Relaxed structures: ScPt2Ga7

In ScPt2Ga7, every Pt atom was replaced by Ni, Pd or Au. Each began in the structure of ScPt2Ga7, and the atoms and the lattice relaxed within its symmetry.

ScNi2Ga7 (I4/mmm), relaxed in PBEsol (VASP):
{"group": "I4/mmm", "cell": {"a": 4.037, "c": 18.897}, "sites": [["Ga", "2b", 0, 0, 0.5], ["Ga", "4d", 0, 0.5, 0.25], ["Ga", "8g", 0, 0.5, 0.1066], ["Ni", "4e", 0, 0, 0.1718], ["Sc", "2a", 0, 0, 0]]}

ScPd2Ga7 (I4/mmm), relaxed in PBEsol (VASP):
{"group": "I4/mmm", "cell": {"a": 4.157, "c": 19.576}, "sites": [["Ga", "2b", 0, 0, 0.5], ["Ga", "4d", 0, 0.5, 0.25], ["Ga", "8g", 0, 0.5, 0.1002], ["Pd", "4e", 0, 0, 0.1704], ["Sc", "2a", 0, 0, 0]]}

ScAu2Ga7 (I4/mmm), relaxed in PBEsol (VASP):
{"group": "I4/mmm", "cell": {"a": 4.3, "c": 19.401}, "sites": [["Au", "4e", 0, 0, 0.172], ["Ga", "2b", 0, 0, 0.5], ["Ga", "4d", 0, 0.5, 0.25], ["Ga", "8g", 0, 0.5, 0.0965], ["Sc", "2a", 0, 0, 0]]}

ScNi2Ga7 (I4/mmm), held on the lattice of ScPt2Ga7, relaxed in r2SCAN (VASP):
{"group": "I4/mmm", "cell": {"a": 4.207, "c": 19.539}, "sites": [["Ga", "2b", 0, 0, 0.5], ["Ga", "4d", 0, 0.5, 0.25], ["Ga", "8g", 0, 0.5, 0.1088], ["Ni", "4e", 0, 0, 0.171], ["Sc", "2a", 0, 0, 0]]}

ScNi2Ga7 (I4/mmm), held on the lattice of ScPt2Ga7, relaxed in PBEsol (VASP):
{"group": "I4/mmm", "cell": {"a": 4.188, "c": 19.474}, "sites": [["Ga", "2b", 0, 0, 0.5], ["Ga", "4d", 0, 0.5, 0.25], ["Ga", "8g", 0, 0.5, 0.1079], ["Ni", "4e", 0, 0, 0.1709], ["Sc", "2a", 0, 0, 0]]}
